Relaxed crystal structures

SrPtSi (P213), relaxed in r2SCAN:
{"group": "P2_13", "cell": {"a": 6.51}, "sites": [["Sr", "4a", 0.1317, 0.1317, 0.1317], ["Pt", "4a", 0.4115, 0.4115, 0.4115], ["Si", "4a", 0.841, 0.841, 0.841]]}

BaPtP (P213), relaxed in r2SCAN:
{"group": "P2_13", "cell": {"a": 6.57}, "sites": [["Ba", "4a", 0.1117, 0.1117, 0.1117], ["Pt", "4a", 0.4002, 0.4002, 0.4002], ["P", "4a", 0.8344, 0.8344, 0.8344]]}

LaPtSi (P213), relaxed in r2SCAN:
{"group": "P2_13", "cell": {"a": 6.455}, "sites": [["La", "4a", 0.1073, 0.1073, 0.1073], ["Pt", "4a", 0.4166, 0.4166, 0.4166], ["Si", "4a", 0.8265, 0.8265, 0.8265]]}

LaIrPt (P213), relaxed in r2SCAN:
{"group": "P2_13", "cell": {"a": 6.586}, "sites": [["La", "4a", 0.0792, 0.0792, 0.0792], ["Pt", "4a", 0.4535, 0.4535, 0.4535], ["Ir", "4a", 0.8194, 0.8194, 0.8194]]}

YPtSi (P213), relaxed in r2SCAN:
{"group": "P2_13", "cell": {"a": 6.253}, "sites": [["Y", "4a", 0.0975, 0.0975, 0.0975], ["Pt", "4a", 0.4309, 0.4309, 0.4309], ["Si", "4a", 0.8165, 0.8165, 0.8165]]}
